Relaxed structures from a DFT study of these cases:
- solid Ga(C5H7O3)3 (C5H7O3 has SMILES COC(=O)C=C(C)[O-]); molecular crystal, 2 formula units per primitive cell, hypothetical packing copied from the Al analogue
- gaseous Ga(C5H7O3)3 (C5H7O3 has SMILES COC(=O)C=C(C)[O-]); 2 formula units per primitive cell, hypothetical packing copied from the Al analogue

They can include metastable forms, forms that only their symmetry keeps from distorting, and reference structures, such as a clean host or a free molecule. Many lattices were held, and may come from another functional.

The crystal (Ga(C5H7O3)3), relaxed in rev-vdW-DF2 with the lattice free:
{"group": "P-1", "cell": {"a": 6.272, "b": 10.044, "c": 14.665, "alpha": 91.07, "beta": 93.1, "gamma": 100.09}, "sites": [["C", "2i", 0.0467, 0.9798, 0.635], ["C", "2i", 0.0951, 0.3062, 0.0446], ["C", "2i", 0.1096, 0.3778, 0.7366], ["C", "2i", 0.2236, 0.9897, 0.1588], ["C", "2i", 0.2284, 0.6569, 0.3506], ["C", "2i", 0.239, 0.7839, 0.8908], ["C", "2i", 0.2484, 0.3257, 0.8009], ["C", "2i", 0.2503, 0.3261, 0.4957], ["C", "2i", 0.3042, 0.8368, 0.6062], ["C", "2i", 0.408, 0.1079, 0.1648], ["C", "2i", 0.4126, 0.8941, 0.887], ["C", "2i", 0.413, 0.6652, 0.0982], ["C", "2i", 0.4194, 0.2987, 0.4325], ["C", "2i", 0.4495, 0.3969, 0.8333], ["C", "2i", 0.4775, 0.812, 0.5544], ["Ga", "2i", 0.3878, 0.6416, 0.7399], ["H", "2i", 0.0366, 0.9535, 0.4069], ["H", "2i", 0.0452, 0.389, 0.0052], ["H", "2i", 0.0678, 0.1093, 0.3456], ["H", "2i", 0.0691, 0.0275, 0.1589], ["H", "2i", 0.1074, 0.3467, 0.4548], ["H", "2i", 0.1269, 0.0342, 0.6969], ["H", "2i", 0.162, 0.3434, 0.1128], ["H", "2i", 0.1636, 0.6472, 0.4188], ["H", "2i", 0.1919, 0.2248, 0.8257], ["H", "2i", 0.2025, 0.2414, 0.541], ["H", "2i", 0.2141, 0.2615, 0.0078], ["H", "2i", 0.224, 0.9258, 0.0973], ["H", "2i", 0.2332, 0.927, 0.2194], ["H", "2i", 0.2504, 0.6627, 0.1239], ["H", "2i", 0.2607, 0.5588, 0.3263], ["H", "2i", 0.3146, 0.4178, 0.5383], ["H", "2i", 0.3759, 0.7342, 0.3527], ["H", "2i", 0.3923, 0.6046, 0.0337], ["H", "2i", 0.4074, 0.9827, 0.9304], ["H", "2i", 0.4727, 0.1187, 0.4998], ["H", "2i", 0.4841, 0.7701, 0.0839], ["O", "2i", 0.0766, 0.7076, 0.2875], ["O", "2i", 0.0883, 0.8031, 0.9497], ["O", "2i", 0.1433, 0.4928, 0.7004], ["O", "2i", 0.2108, 0.942, 0.5783], ["O", "2i", 0.215, 0.6711, 0.8473], ["O", "2i", 0.2271, 0.7703, 0.6735], ["O", "2i", 0.3833, 0.2057, 0.2201], ["O", "2i", 0.4601, 0.3871, 0.3692], ["O", "2i", 0.4645, 0.4826, 0.1905]]}

A free molecule (15 C, 1 Ga, 21 H and 9 O atoms), relaxed in rev-vdW-DF2:
46
pbc="F F F"
H 3.605 -0.132 2.791
H -3.754 -2.191 0.314
H -0.618 2.914 -2.938
H 3.546 -4.091 0.89
H 2.664 -3.1 -0.334
H 1.781 -3.764 1.073
H -1.738 -0.873 -3.372
H -2.529 -2.408 -3.903
H -0.925 -2.441 -3.078
H 3.408 1.387 -3.808
H 2.707 0.023 -2.854
H 3.432 1.421 -2.003
H 1.644 2.463 3.985
H 2.517 3.158 2.611
H 3.359 2.015 3.709
H -3.499 -0.449 3.27
H -2.602 -1.938 3.602
H -4.109 -2.011 2.63
H -3.585 2.424 -1.213
H -2.71 3.663 -2.174
H -2.805 3.781 -0.386
O 3.122 -2.21 1.511
O -2.629 -2.083 -1.906
O 1.61 1.808 -2.973
O 1.233 -1.264 0.745
O -0.92 -0.979 -0.947
O 1.123 0.834 -1.006
O 0.795 1.359 1.75
O -1.274 -0.534 1.833
O -1.411 1.588 0.031
C 2.275 -1.154 1.462
C -2.053 -1.534 -0.808
C 0.751 1.601 -1.945
C 2.672 -0.044 2.239
C -2.803 -1.668 0.381
C -0.473 2.297 -2.053
C 1.92 1.122 2.345
C -2.371 -1.188 1.614
C -1.458 2.27 -1.069
C 2.744 -3.364 0.729
C -1.899 -1.936 -3.142
C 2.871 1.109 -2.895
C 2.405 2.247 3.22
C -3.209 -1.421 2.843
C -2.708 3.09 -1.238
Ga -0.099 0.205 0.469

A free molecule (15 C, 1 Ga, 21 H and 9 O atoms), relaxed in rev-vdW-DF2:
46
pbc="F F F"
H 3.589 0.039 2.794
H -3.871 -1.974 0.493
H -0.436 2.625 -3.225
H 2.509 -3.241 0.047
H 1.617 -3.7 1.529
H 3.368 -4.112 1.375
H -1.732 -1.212 -3.278
H -2.585 -2.764 -3.636
H -0.998 -2.767 -2.778
H 3.534 0.85 -3.844
H 2.75 -0.391 -2.791
H 3.516 1.047 -2.05
H 1.726 2.829 3.682
H 2.624 3.32 2.238
H 3.422 2.283 3.466
H -2.762 -1.399 3.754
H -4.256 -1.499 2.762
H -3.565 0.09 3.232
H -3.46 2.431 -1.541
H -2.507 3.533 -2.59
H -2.635 3.824 -0.824
O 3.019 -2.156 1.771
O -2.703 -2.193 -1.696
O 1.738 1.422 -3.101
O 1.159 -1.237 0.906
O -0.959 -1.059 -0.84
O 1.161 0.653 -1.068
O 0.824 1.499 1.6
O -1.329 -0.283 1.864
O -1.355 1.62 -0.168
C 2.211 -1.082 1.6
C -2.12 -1.542 -0.659
C 0.847 1.349 -2.082
C 2.654 0.096 2.239
C -2.894 -1.496 0.52
C -0.34 2.087 -2.284
C 1.945 1.293 2.213
C -2.457 -0.898 1.698
C -1.346 2.196 -1.327
C 2.591 -3.379 1.134
C -1.946 -2.231 -2.924
C 2.963 0.679 -2.925
C 2.477 2.493 2.95
C -3.326 -0.94 2.926
C -2.552 3.052 -1.605
Ga -0.107 0.244 0.445
